Relaxed structures: amorphous Sn52Zn32W16 oxide

A learned potential made each cell by melting and quenching, and DFT then relaxed it at 0 K.

A cell of the glass, with its volume free (O65Sn18W6Zn11), relaxed in r2SCAN+rVV10:
100
Lattice="10.8648 0 0 0 10.8648 0 0 0 10.8648" pbc="T T T"
O 6.468 6.375 0.146
O 7.131 0.396 0.165
Sn 1.01 8.358 0.491
Zn 9.872 0.338 0.659
O 6.121 3.03 0.849
O 4.028 0.856 0.89
O 8.896 2.163 0.919
Zn 1.678 5.045 0.934
O 2.075 9.958 1.127
O 0.463 1.745 1.189
Sn 4.115 2.73 1.28
O 1.971 6.836 1.36
Zn 7.123 7.749 1.563
W 10.062 3.22 2.016
Zn 7.254 0.418 2.152
O 8.653 4.357 2.173
O 0.004 8.525 2.233
O 6.18 9.57 2.193
O 9.01 10.509 2.271
O 0.744 4.136 2.488
Sn 6.564 4.175 2.548
O 4.509 4.267 2.456
Zn 2.022 0.429 2.569
O 6.77 6.215 2.723
O 4.18 7.821 2.673
O 2.668 2.387 2.768
O 6.808 1.973 3.188
Zn 2.425 7.184 3.238
O 8.314 8.262 3.377
W 4.836 9.292 3.391
O 3.844 10.754 3.403
O 9.863 2.261 3.459
W 9.9 9.349 3.523
O 0.441 10.83 3.633
W 2.344 3.728 4.054
O 2.222 5.509 4.101
Sn 7.552 6.728 4.473
O 6.735 4.187 4.568
O 2.777 8.719 4.659
O 10.606 8.307 4.844
O 5.664 9.032 4.98
O 9.251 10.544 5.028
Sn 10.627 1.224 5.134
Sn 7.263 2.159 5.107
O 1.082 2.989 5.099
O 3.796 3.541 5.051
O 9.033 5.616 5.131
O 5.647 6.5 5.406
O 2.055 0.541 5.529
O 9.048 2.405 5.886
O 6.832 0.458 6.125
Sn 5.306 4.628 6.078
W 2.758 9.835 6.083
O 7.783 7.772 6.274
O 5.866 2.755 6.432
Zn 8.134 9.924 6.564
Zn 10.803 8.303 6.684
O 4.234 10.707 6.652
Sn 5.781 7.997 6.829
O 0.158 1.236 7.105
Sn 8.801 5.749 7.065
Zn 2.011 1.839 7.175
O 3.798 5.222 7.212
O 3.779 8.293 7.2
O 1.408 9.475 7.222
O 6.889 5.073 7.456
Sn 5.491 1.159 7.564
O 10.626 6.641 7.587
Zn 9.33 2.35 7.829
O 3.715 2.313 7.909
O 9.572 9.376 7.906
O 6.657 9.427 8.04
O 9.696 4.281 8.091
O 7.273 1.745 8.525
O 1.373 3.584 8.512
O 5.455 6.946 8.623
Zn 0.094 10.72 8.598
Sn 3.352 4.1 8.773
O 8.182 6.667 8.861
Sn 0.263 5.348 9.071
Sn 3.564 7.521 9.051
O 4.885 0.287 9.289
O 1.82 0.755 9.41
O 2.377 5.896 9.42
O 10 1.509 9.528
W 6.649 5.499 9.495
Sn 9.237 8.251 9.541
O 5.178 4.392 9.559
O 2.125 8.76 9.652
O 7.836 4.223 10.003
Sn 6.27 9.801 9.971
Sn 0.869 2.382 10.178
O 10.632 6.987 10.312
Sn 7.479 2.272 10.398
O 4.554 8.845 10.439
Sn 3.206 10.513 10.404
O 10.466 9.649 10.457
O 2.76 3.475 10.808
O 0.09 4.213 10.813
O 7.745 8.678 10.791

A cell of the glass, with its volume free (O62Sn18W5Zn11), relaxed in r2SCAN+rVV10:
96
Lattice="10.7116 0 0 0 10.7116 0 0 0 10.7116" pbc="T T T"
O 9.182 4.894 0.06
Sn 4.631 5.708 0.095
Zn 7.555 5.87 0.136
O 8.361 7.854 0.066
O 5.695 1.957 0.274
Sn 5.643 -0.001 0.41
O 1.504 4.289 0.437
W 2.594 2.896 0.495
O 2.904 6.474 0.678
O 0.404 7.433 0.969
O 10.198 9.998 1.041
O 7.587 10.464 1.177
O 6.079 5.283 1.383
W 9.499 3.602 1.488
W 8.259 8.858 1.614
O 1.778 2.076 1.931
O 3.895 3.191 1.931
Zn 5.889 3.117 2.019
O 7.838 3.594 1.998
Sn 1.476 5.935 1.998
O 2.558 9.41 2.006
O 9.917 2.011 2.348
O 5.172 10.394 2.262
O 10.522 4.775 2.425
O 6.897 8.069 2.371
Sn 0.684 9.061 2.434
O 9.451 8.509 2.976
Zn 6.283 6.283 3.084
Sn 4.066 9.045 3.257
O 2.451 4.867 3.393
O 4.357 7.024 3.365
O 1.147 7.344 3.421
Sn 2.706 2.787 3.646
O 8.225 5.816 3.614
O 6.054 2.133 3.701
O 0.427 10.593 3.796
Zn 6.364 0.275 3.964
O 8.326 0.047 4.09
O 3.379 1.004 4.252
Sn 9.696 1.514 4.28
O 5.695 4.786 4.265
O 5.542 9.389 4.609
O 0.937 2.302 4.811
Sn 3.874 5.608 4.772
O 8.681 3.249 4.886
O 2.848 9.047 4.984
Zn 9.053 9.24 5.021
Sn 1.888 0.116 5.138
Sn 6.616 3.254 5.231
O 3.512 3.631 5.294
W 8.864 5.699 5.253
Zn 1.322 7.646 5.31
O 10.594 5.278 5.449
O 8.815 7.415 5.697
O 0.231 9.087 6
O 2.412 6.308 6.083
O 5.063 6.72 6.102
Zn 4.706 8.672 6.113
O 9.83 0.841 6.289
Zn 0.624 3.596 6.274
O 6.927 1.732 6.465
O 7.596 5.067 6.48
O 7.785 9.715 6.941
O 1.853 0.446 7.127
Zn 3.562 2.98 7.076
O 5.397 3.891 7.223
Sn 8.579 1.921 7.532
O 9.965 3.321 7.612
Sn 5.934 5.768 7.588
Sn 0.09 10.245 7.592
O 1.982 3.925 7.716
O 4.32 9.31 7.799
Sn 2.184 5.851 8.005
O 6.941 7.42 8.239
O 4.368 1.777 8.287
Zn 3.34 0.234 8.458
O 9.631 8.501 8.509
W 7.796 8.953 8.493
O 4.091 6.195 8.711
O 9.469 0.476 8.843
O 2.108 7.799 8.757
O 0.339 5.99 8.872
O 7.646 2.6 9.117
Sn 5.735 2.925 9.155
Zn 10.072 4.277 9.196
Sn 3.946 8.328 9.446
O 6.298 5.04 9.488
O 0.915 9.869 9.476
O 6.739 10.009 9.482
Sn 0.36 7.819 9.777
O 1.895 1.618 10.077
O 3.981 3.814 10.18
O 3.907 10.18 10.258
Sn 0.015 0.734 10.507
O 10.058 2.588 10.627
O 5.313 7.629 10.654

A cell of the glass, with its volume free (O65Sn19W5Zn12), relaxed in r2SCAN+rVV10:
101
Lattice="10.9581 0 0 0 10.9581 0 0 0 10.9581" pbc="T T T"
Sn 8.037 8.761 0.016
O 0.581 2.176 0.247
O 3.239 3.761 0.246
O 1.793 6.413 0.295
O 3.779 9.631 0.475
O 7.055 5.58 0.562
O 6.603 10.157 0.559
Sn 10.503 0.488 0.736
O 5.266 7.712 0.756
O 9.254 9.921 1.082
Sn 7.036 1.1 1.223
O 6.545 2.943 1.203
Zn 4.873 3.659 1.329
O 10.168 4.833 1.503
O 9.004 1.639 1.553
Sn 2.033 2.768 1.614
O 0.958 8.312 1.609
O 7.606 7.879 1.743
O 2.626 0.893 1.801
Zn 2.187 9.938 1.768
Sn 5.288 9.411 1.985
W 6.544 6.402 2.13
Sn 1.089 6.288 2.254
O 5.021 5.357 2.478
Zn 10.112 8.834 2.55
O 0.293 10.613 2.466
O 1.81 4.49 2.646
O 5.728 0.333 2.677
Sn 9.579 3.371 2.675
O 0.363 2.309 2.888
O 3.788 2.959 2.897
O 3.591 9.458 3.118
Zn 3.974 1.023 3.254
O 7.676 5.694 3.338
O 5.653 7.817 3.345
O 10.558 7.079 3.404
O 2.731 6.579 3.514
O 8.131 2.806 3.928
O 8.553 8.866 3.872
Sn 0.591 0.731 4.111
Sn 3.576 4.671 4.057
O 10.334 4.433 4.27
Sn 3.908 7.952 4.474
O 2.479 0.588 4.644
Zn 7.014 4.251 4.591
Sn 9.737 6.244 5.018
O 10.621 10.158 5.035
O 5.235 4.068 5.128
O 7.918 0.186 5.194
W 8.877 9.655 5.403
Zn 8.734 1.911 5.537
O 10.742 1.889 5.541
O 2.467 3.72 5.489
O 2.246 8.569 5.612
O 4.707 9.47 5.712
Sn 0.553 3.755 5.766
O 4.001 6.312 5.754
O 8.258 5.141 5.935
O 0.491 5.819 6.09
O 9.709 7.91 6.175
Sn 2.976 10.369 6.167
Zn 2.187 6.838 6.495
O 7.572 8.82 6.691
O 3.98 1.111 6.886
Zn 4.952 4.857 6.88
Zn 5.855 9.446 7.2
O 9.488 10.755 7.276
O 8.187 2.267 7.436
O 10.403 3.768 7.493
O 6.547 0.172 7.817
Sn 8.362 4.351 7.831
O 1.919 10.746 7.783
O 6.456 4.86 8.146
Sn 8.803 7.993 8.096
Zn 0.209 5.745 8.155
O 2.079 6.138 8.239
W 3.259 2.033 8.273
O 1.456 2.281 8.335
O 3.811 3.799 8.333
O 9.296 6.096 8.361
W 8.061 0.673 8.511
Sn 0.136 10.442 8.499
O 10.808 8.421 8.607
O 4.982 8.997 8.871
O 8.542 9.818 9.276
O 10.043 1.047 9.421
Sn 10.781 2.948 9.43
O 7.31 7.59 9.473
O 2.42 8.349 9.61
O 3.806 1.308 9.722
O 8.957 3.834 9.748
Zn 6.278 5.922 9.726
O 0.712 4.628 9.825
Sn 2.68 5.133 9.844
O 4.343 6.362 9.837
O 7.518 1.247 10.093
W 4.106 8.265 10.201
O 0.63 10.155 10.491
Sn 0.622 8.038 10.567
Zn 9.176 5.434 10.916
O 9.701 7.368 10.895

A cell of the glass, with its volume free (O65Sn18W6Zn11), relaxed in r2SCAN+rVV10:
100
Lattice="11.0098 0 0 0 11.0098 0 0 0 11.0098" pbc="T T T"
O 3.17 4.097 0.143
O 7.262 8.083 0.057
O 10.88 0.826 0.223
O 10.221 6.758 0.608
O 8.888 3.363 0.674
O 4.967 1.804 1.068
O 10.079 9.634 1.137
O 0.63 3.488 1.249
O 4.17 9.001 1.219
Zn 1.89 4.935 1.327
O 5.406 6.247 1.251
Sn 8.836 8.061 1.411
O 2.35 6.75 1.667
Sn 0.288 0.008 2.125
O 1.648 9.442 2.06
Zn 3.483 2.071 2.238
W 2.999 8.249 2.33
O 7.611 1.165 2.388
O 8.149 6.409 2.435
O 1.806 1.248 2.589
Sn 8.614 3.003 2.598
O 6.831 4.069 2.624
O 7.837 9.352 2.724
O 10.194 1.659 2.901
O 2.557 3.93 2.983
Sn 6.193 6 3.027
Sn 0.78 2.907 3.229
O 10.155 7.831 3.196
O 4.523 7.629 3.45
O 10.138 4.233 3.458
W 7.64 10.867 3.64
Zn 6.072 2.803 3.932
Sn 9.546 6.082 3.942
O 4.282 2.333 4.008
O 0.112 10.463 4.129
O 4.847 4.946 4.176
O 2.381 8.298 4.243
O 5.962 10.699 4.168
O 7.885 2.574 4.515
O 6.795 7.204 4.604
Sn 0.456 8.536 4.566
Zn 5.658 8.793 4.558
W 3.478 3.906 4.858
O 1.678 2.967 5.138
O 8.669 10.733 5.11
O 0.035 6.622 5.243
O 8.371 5.305 5.312
O 2.498 5.439 5.271
Zn 3.574 7.165 5.409
O 10.143 1.987 6.014
Sn 10.496 0.009 6.19
Sn 8.658 3.419 6.217
O 4.892 9.244 6.245
O 4.306 3.457 6.4
O 0.13 9.14 6.435
Sn 6.887 6.311 6.451
O 4.932 6.443 6.642
Sn 1.029 5.805 6.811
O 10.473 4.318 6.877
O 1.279 0.756 6.976
O 6.952 4.375 7.044
O 7.45 1.987 7.088
Sn 0.778 2.707 7.062
O 2.397 7.327 7.114
O 5.009 0.884 7.41
O 7.95 7.496 7.539
O 1.987 4.272 7.676
Sn 5.709 2.936 7.839
W 4.977 10.135 7.798
O 7.011 10.27 7.908
Zn 1.303 8.651 8.013
O 9.77 10.985 8.108
Zn 4.077 7.087 8.21
O 3.253 9.916 8.257
O 0.187 6.825 8.362
Sn 8.036 0.892 8.68
Zn 1.849 0.362 8.882
O 5.533 8.47 8.864
O 0.945 2.304 9.141
O 4.125 2.689 9.109
Sn 7.605 8.689 9.107
O 9.133 2.574 9.227
Zn 2.373 3.635 9.464
O 6.087 4.527 9.508
O 8.632 5.552 9.514
O 1.003 9.735 9.531
O 6.468 1.944 9.571
O 9.544 8.255 9.661
W 10.175 6.285 9.84
O 5.247 10.694 9.949
O 3.914 6.761 10.044
Zn 7.75 3.751 10.133
O 0.173 4.774 10.053
Sn 10.226 10.177 10.136
O 8.249 10.546 10.185
W 4.644 1.306 10.384
O 2.914 0.906 10.469
Sn 10.605 2.781 10.657
Sn 4.764 5.162 10.775
Zn 5.231 8.145 10.887
